Relaxed structures: Pm-3n Mo3Ge(100) on Fm-3m TiN(100)

2 cells of Mo3Ge(100) on 5 of TiN(100), with [01-1] along [01-3]; the film is strained by −4.0% and −4.0% in the plane and +2.2% along its normal. The learned potential PET-MAD placed the film on the substrate, for up to three pairs of terminations. DFT then relaxed up to 6 Å on each side of the interface, with the rest of the substrate held and the rest of the film rigid, and the same atoms of each slab alone.

The interface (10 Ge, 30 Mo, 30 N and 30 Ti atoms), relaxed in r2SCAN+rVV10:
100
Lattice="2.9929 5.9858 0 -5.9858 2.9929 0 0 0 38.4" pbc="T T F"
N -5.984 2.993 7.216
N -2.991 2.993 7.216
N 0.001 2.993 7.216
N -2.991 5.985 7.216
N 0.001 5.985 7.216
Ti -1.496 1.494 7.399
Ti -4.489 4.487 7.399
Ti -1.496 4.487 7.399
Ti 1.497 4.487 7.399
Ti -1.496 7.48 7.399
N -1.497 1.495 9.38
Ti -2.995 2.991 9.4
Ti -0.002 2.991 9.4
N -4.49 4.488 9.38
N -1.497 4.488 9.38
N 1.496 4.488 9.38
Ti -2.995 5.984 9.4
Ti -0.002 5.984 9.4
Ti 2.991 5.984 9.4
N -1.497 7.481 9.38
Ti -1.499 1.496 11.48
N -2.993 2.992 11.51
N 0 2.992 11.51
Ti -4.492 4.489 11.48
Ti -1.499 4.489 11.48
Ti 1.494 4.489 11.48
N -2.993 5.984 11.51
N 0 5.985 11.51
N 2.992 5.984 11.51
Ti -1.499 7.482 11.48
N -1.498 1.494 13.608
Ti -5.985 2.993 13.609
Ti -2.992 2.991 13.609
Ti 0.001 2.993 13.607
N -4.491 4.486 13.579
N -1.496 4.492 13.579
N 1.495 4.491 13.613
Ti -3.003 5.982 13.612
Ti -0.002 5.987 13.608
N -1.498 7.48 13.611
N -2.994 2.984 15.74
N 0.002 2.993 15.706
Ti -4.489 4.476 15.671
Ti -1.505 4.482 15.673
N -2.998 5.99 15.731
N -2.994 8.973 15.747
Ti -1.493 1.503 15.752
Ti 1.49 4.508 15.753
N -0.002 5.993 15.75
Ti -1.491 7.475 15.773
Ti 0.024 3.039 17.748
N -1.507 4.488 17.749
N -1.473 1.519 17.817
Ti -5.945 3.033 17.832
Ti -2.987 3.045 17.834
N -4.484 4.469 17.763
Ti -3.017 5.879 17.784
Ti -0.053 5.959 17.843
N -1.513 7.472 17.839
N 1.486 4.499 17.863
Mo -1.172 1.954 19.826
Mo 1.567 4.437 19.93
Mo -1.704 7.162 19.855
Ge -1.296 4.693 20.912
Ge -5.732 3.237 21.128
Mo -3.159 2.865 21.235
Mo -3.93 5.283 21.173
Mo 0.619 6.36 21.392
Mo -0.524 2.518 22.373
Mo -2.08 6.966 22.434
Ge -4.326 6.305 23.604
Ge -2.815 1.803 23.676
Mo -4.687 3.658 23.695
Mo -2.424 4.412 23.663
Mo -0.213 5.16 23.733
Mo 2.049 5.918 23.721
Mo -0.556 2.531 24.923
Mo -2.078 7.017 24.943
Mo -3.191 2.906 26.211
Ge -5.809 3.278 26.212
Mo 1.299 4.402 26.211
Ge -1.319 4.775 26.212
Mo -3.938 5.15 26.212
Mo 0.551 6.647 26.212
Mo -0.57 2.53 27.498
Mo -2.066 7.019 27.498
Ge -2.813 1.782 28.645
Ge -4.31 6.271 28.645
Mo -4.692 3.65 28.698
Mo -2.439 4.4 28.7
Mo -0.203 5.146 28.698
Mo 2.051 5.897 28.7
Mo -0.57 2.53 30.118
Mo -2.066 7.02 30.118
Mo -3.185 2.893 31.017
Mo 1.305 4.389 31.017
Mo -3.938 5.158 31.017
Mo 0.551 6.655 31.017
Ge -5.807 3.277 31.253
Ge -1.318 4.774 31.253

The strained slab of Pm-3n Mo3Ge(100) alone (10 Ge and 30 Mo atoms), relaxed in r2SCAN+rVV10:
40
Lattice="2.9929 5.9858 0 -5.9858 2.9929 0 0 0 25.6" pbc="T T F"
Mo -0.569 2.54 7.19
Mo -2.065 7.03 7.19
Ge -5.807 3.288 8.061
Ge -1.318 4.785 8.06
Mo -3.186 2.907 8.333
Mo 1.303 4.404 8.333
Mo -3.939 5.166 8.334
Mo 0.55 6.662 8.334
Mo -0.569 2.54 9.552
Mo -2.066 7.029 9.552
Ge -2.814 1.792 10.825
Mo -4.695 3.659 10.787
Mo -2.429 4.414 10.786
Mo -0.206 5.155 10.787
Mo 2.06 5.911 10.786
Ge -4.311 6.281 10.825
Mo -0.569 2.54 12.102
Mo -2.066 7.029 12.102
Mo -3.189 2.915 13.341
Ge -5.807 3.288 13.342
Mo 1.301 4.412 13.341
Ge -1.317 4.784 13.342
Mo -3.936 5.16 13.342
Mo 0.553 6.656 13.342
Mo -0.568 2.539 14.629
Mo -2.064 7.029 14.629
Ge -2.811 1.791 15.775
Mo -4.69 3.659 15.828
Mo -2.437 4.41 15.83
Mo -0.201 5.155 15.828
Mo 2.053 5.906 15.83
Ge -4.308 6.281 15.775
Mo -0.567 2.54 17.248
Mo -2.064 7.029 17.248
Mo -3.183 2.902 18.148
Mo 1.307 4.399 18.148
Mo -3.936 5.168 18.147
Mo 0.553 6.664 18.147
Ge -5.805 3.286 18.384
Ge -1.316 4.783 18.384

The interface (10 Ge, 30 Mo, 30 N and 30 Ti atoms), relaxed in r2SCAN+rVV10:
100
Lattice="2.9929 5.9858 0 -5.9858 2.9929 0 0 0 38.4" pbc="T T F"
N -5.984 2.993 7.083
N -2.991 2.993 7.083
N 0.001 2.993 7.083
N -2.991 5.985 7.083
N 0.001 5.985 7.083
Ti -1.496 1.494 7.265
Ti -4.489 4.487 7.265
Ti -1.496 4.487 7.265
Ti 1.497 4.487 7.265
Ti -1.496 7.48 7.265
N -1.497 1.495 9.246
N -4.49 4.488 9.246
N -1.497 4.488 9.246
N 1.496 4.488 9.246
N -1.497 7.481 9.246
Ti -2.995 2.991 9.266
Ti -0.002 2.991 9.266
Ti -2.995 5.984 9.266
Ti -0.002 5.984 9.266
Ti 2.991 5.984 9.266
Ti -1.499 1.496 11.346
Ti -4.492 4.489 11.346
Ti -1.499 4.489 11.346
Ti 1.494 4.489 11.346
Ti -1.499 7.482 11.346
N -2.993 2.992 11.376
N 0 2.992 11.376
N -2.993 5.984 11.376
N 0 5.985 11.376
N 2.992 5.984 11.376
N -1.5 4.485 13.448
N 1.496 4.489 13.445
N -1.495 7.486 13.448
N -1.497 1.496 13.482
Ti -5.985 2.992 13.481
Ti -2.994 2.993 13.476
Ti -0.002 2.993 13.481
N -4.491 4.49 13.482
Ti -2.991 5.982 13.475
Ti -0.003 5.988 13.475
Ti 1.496 4.489 15.542
N 0.001 0.008 15.605
Ti -1.495 1.493 15.635
N -2.993 2.993 15.624
N -0.002 2.985 15.605
Ti -4.492 4.494 15.635
Ti -1.5 4.494 15.553
N -2.993 5.98 15.602
N 0 5.992 15.603
Ti -1.493 7.477 15.553
N -1.502 4.48 17.636
N 1.496 4.49 17.603
N -1.49 7.493 17.637
N -1.47 1.476 17.735
Ti -2.993 2.992 17.731
Ti -0.019 3.084 17.665
N -4.513 4.511 17.735
Ti -2.95 5.998 17.681
Ti -0.043 5.975 17.685
Ti -2.973 8.889 17.666
Mo -1.223 1.24 19.829
Mo -4.752 4.752 19.83
Ge 1.504 4.492 20.166
Ge -2.985 2.997 20.41
Mo -2.601 5.633 20.49
Mo -0.376 6.346 20.495
Mo -0.68 3.738 21.294
Mo -2.298 8.241 21.294
Ge 0.008 1.501 22.556
Mo -2.601 1.872 22.797
Mo -3.369 4.124 22.796
Mo 1.149 5.616 22.772
Mo -4.126 6.364 22.77
Ge -1.489 5.99 22.861
Mo -0.725 3.705 23.946
Mo -2.25 8.276 23.946
Mo -1.115 1.127 25.273
Ge -2.984 2.998 25.274
Ge 1.505 4.494 25.274
Mo -4.856 4.867 25.273
Mo -2.612 5.616 25.273
Mo -0.367 6.364 25.273
Mo -0.74 3.746 26.509
Mo -2.236 8.236 26.509
Ge 0.01 1.503 27.737
Ge -1.486 5.992 27.737
Mo -2.612 1.885 27.793
Mo -3.356 4.113 27.794
Mo 1.133 5.609 27.794
Mo -4.109 6.375 27.793
Mo -0.741 3.746 29.032
Mo -2.238 8.236 29.032
Mo -1.112 1.13 30.188
Mo -4.869 4.867 30.189
Mo -2.608 5.619 30.188
Mo -0.38 6.364 30.189
Ge -2.991 3.003 30.619
Ge 1.499 4.5 30.619
Mo -0.745 3.734 31.409
Mo -2.242 8.223 31.409

The strained slab of Pm-3n Mo3Ge(100) alone (10 Ge and 30 Mo atoms), relaxed in r2SCAN+rVV10:
40
Lattice="2.9929 5.9858 0 -5.9858 2.9929 0 0 0 25.6" pbc="T T F"
Ge -2.978 2.999 7.061
Ge 1.511 4.496 7.061
Mo -1.104 1.13 7.388
Mo -4.853 4.869 7.388
Mo -2.6 5.62 7.388
Mo -0.364 6.365 7.388
Mo -0.734 3.748 8.273
Mo -2.23 8.237 8.273
Mo -2.608 1.889 9.718
Mo -3.348 4.109 9.718
Mo 1.141 5.605 9.718
Mo -4.105 6.379 9.718
Ge 0.015 1.503 9.775
Ge -1.482 5.992 9.775
Mo -0.733 3.748 10.926
Mo -2.229 8.237 10.926
Mo -1.109 1.129 12.254
Ge -2.977 3 12.256
Ge 1.512 4.496 12.256
Mo -4.849 4.869 12.255
Mo -2.605 5.618 12.254
Mo -0.36 6.365 12.255
Mo -0.733 3.748 13.491
Mo -2.23 8.237 13.491
Ge 0.017 1.504 14.719
Ge -1.479 5.994 14.719
Mo -2.606 1.887 14.775
Mo -3.349 4.115 14.776
Mo 1.14 5.611 14.776
Mo -4.102 6.377 14.775
Mo -0.734 3.748 16.013
Mo -2.231 8.238 16.013
Mo -1.105 1.132 17.17
Mo -4.863 4.869 17.171
Mo -2.601 5.621 17.17
Mo -0.373 6.366 17.171
Ge -2.984 3.005 17.601
Ge 1.505 4.502 17.601
Mo -0.738 3.736 18.391
Mo -2.235 8.225 18.391
